Relaxed surfaces of Pr2PdGa7 (P-4m2)

Miller indices refer to the conventional cell with roughly a = 4.3 Å, c = 10.7 Å. A slab's termination, or an adsorbate's site, needn't be the most stable one. Unless it was free, the lattice is the bulk crystal's, which may come from another functional.

A (112) slab (28 Ga, 4 Pd and 8 Pr atoms), relaxed in r2SCAN:
40
Lattice="6.0876 0 0 0 12.1653 0 0 0 24.7511" pbc="T T F"
Ga 4.58 6.345 7.903
Ga 4.569 0.132 7.961
Ga 0.234 4.545 8.19
Ga 2.835 4.533 8.168
Ga 0.351 10.593 8.235
Ga 4.591 2.619 8.436
Pr 1.547 1.461 8.52
Pr 1.56 7.541 8.517
Pd 2.912 10.609 8.644
Ga 4.64 8.739 8.674
Ga 1.514 5.045 10.517
Ga 1.375 11.072 10.592
Ga 3.17 3.073 10.837
Ga 5.938 3.073 10.842
Ga 3.166 9.171 10.856
Pd 5.841 9.154 10.933
Pr 4.517 0.053 11.13
Pr 4.556 6.119 11.144
Ga 1.501 1.205 11.655
Ga 1.477 7.361 11.661
Ga 4.544 3.345 13.096
Ga 4.52 9.354 13.09
Pr 1.473 4.496 13.622
Pr 1.513 10.595 13.607
Pd 2.797 7.561 13.818
Ga 0.127 1.477 13.914
Ga 2.894 1.476 13.909
Ga 0.123 7.544 13.895
Ga 4.419 5.642 14.16
Ga 4.558 11.67 14.234
Pd 5.956 6.106 16.107
Ga 1.597 7.976 16.077
Pr 4.591 3.088 16.232
Pr 4.604 9.174 16.235
Ga 1.548 1.931 16.315
Ga 3.395 6.122 16.517
Ga 3.277 0.004 16.561
Ga 5.879 0.016 16.583
Ga 1.525 4.418 16.79
Ga 1.536 10.37 16.848

A (100) slab (21 Ga, 3 Pd and 6 Pr atoms), relaxed in r2SCAN with the first 10 atoms held:
30
Lattice="4.3046 0 0 0 10.5326 0 0 0 26.3215" pbc="T T F"
Pd 0 0 12.085
Pr 2.152 2.615 12.085
Ga 0 5.266 12.085
Ga 2.152 6.709 12.085
Ga 2.152 9.184 12.085
Ga 2.152 0 14.237
Ga 0 1.349 14.237
Ga 0 3.824 14.237
Ga 2.152 5.266 14.237
Pr 0 7.917 14.237
Ga 2.152 9.266 7.439
Ga 0 5.162 7.499
Ga 2.152 6.615 7.628
Pr 2.152 2.658 7.954
Pd 0 10.433 8.013
Ga 0 3.889 9.894
Ga 2.152 5.331 9.858
Pr 0 7.919 9.885
Ga 2.152 10.49 9.856
Ga 0 1.398 10.005
Pd 0 10.458 16.261
Pr 2.152 2.585 16.445
Ga 2.152 6.644 16.444
Ga 2.152 9.177 16.437
Ga 0 5.17 16.502
Pr 0 7.944 18.447
Ga 0 1.161 18.473
Ga 0 3.809 18.685
Ga 2.152 5.303 18.801
Ga 2.152 10.373 18.765

A (110) slab (28 Ga, 4 Pd and 8 Pr atoms), relaxed in r2SCAN:
40
Lattice="6.0876 0 0 0 10.5326 0 0 0 27.7353" pbc="T T F"
Ga 4.572 3.858 7.976
Pr 1.53 2.668 8.081
Ga 4.584 1.361 8.183
Ga 0.385 10.451 9.029
Ga 0.215 5.346 9.136
Ga 2.835 5.318 9.142
Pd 2.881 0.145 9.508
Ga 4.563 6.787 10.334
Ga 4.722 9.303 10.543
Pr 1.552 7.967 10.717
Ga 1.511 3.849 11.005
Ga 1.348 1.345 11.09
Pr 4.522 2.66 11.079
Ga 3.18 5.336 12.241
Ga 5.932 5.326 12.237
Ga 3.154 10.511 12.311
Pd 5.843 10.504 12.465
Ga 1.502 6.636 13.687
Pr 4.554 7.894 13.691
Ga 1.497 9.139 13.677
Pr 1.51 2.639 14.045
Ga 4.546 3.897 14.049
Ga 4.54 1.394 14.058
Pd 2.8 0.029 15.271
Ga 0.11 0.021 15.424
Ga 0.136 5.196 15.495
Ga 2.889 5.206 15.498
Ga 4.392 9.187 16.646
Ga 4.555 6.684 16.73
Pr 1.478 7.873 16.657
Pr 4.596 2.566 17.018
Ga 1.678 1.229 17.192
Ga 1.519 3.745 17.402
Pd 5.924 10.387 18.227
Ga 3.259 5.187 18.599
Ga 5.879 5.215 18.593
Ga 3.429 0.082 18.706
Ga 1.54 9.171 19.552
Pr 4.574 7.864 19.654
Ga 1.528 6.675 19.759

A (103) slab (28 Ga, 4 Pd and 8 Pr atoms), relaxed in r2SCAN with the first 20 atoms held:
40
Lattice="4.3046 0 0 0 16.6644 0 0 0 25.0824" pbc="T T F"
Ga 2.152 8.325 10.501
Ga 0 16.657 10.501
Ga 0 14.078 10.743
Ga 2.152 5.804 10.816
Pr 0 3.336 11.195
Pr 2.152 11.646 11.167
Ga 0 9.178 11.546
Ga 2.152 0.904 11.618
Pd 0 6.657 11.861
Ga 2.152 14.989 11.861
Ga 2.152 4.989 13.221
Ga 0 13.321 13.221
Ga 2.152 2.469 13.536
Ga 0 10.742 13.464
Pr 0 0 13.915
Pr 2.152 8.31 13.888
Ga 0 5.842 14.267
Ga 2.152 14.233 14.339
Pd 0 3.321 14.582
Ga 2.152 11.653 14.582
Ga 0 0.728 7.838
Ga 0 3.299 7.86
Ga 2.152 8.942 7.991
Ga 2.152 11.465 8.11
Ga 0 12.715 8.535
Pr 0 6.706 8.594
Pr 2.152 15.09 8.602
Ga 2.152 4.373 8.7
Ga 2.152 1.737 9.099
Pd 0 10.097 9.063
Ga 0 9.89 15.982
Ga 2.152 1.551 16.087
Ga 0 7.279 16.395
Pr 2.152 4.959 16.523
Pr 0 13.191 16.456
Ga 2.152 15.538 16.653
Pd 0 0.135 16.82
Ga 0 2.715 17.028
Ga 2.152 8.343 17.267
Ga 2.152 10.907 17.256
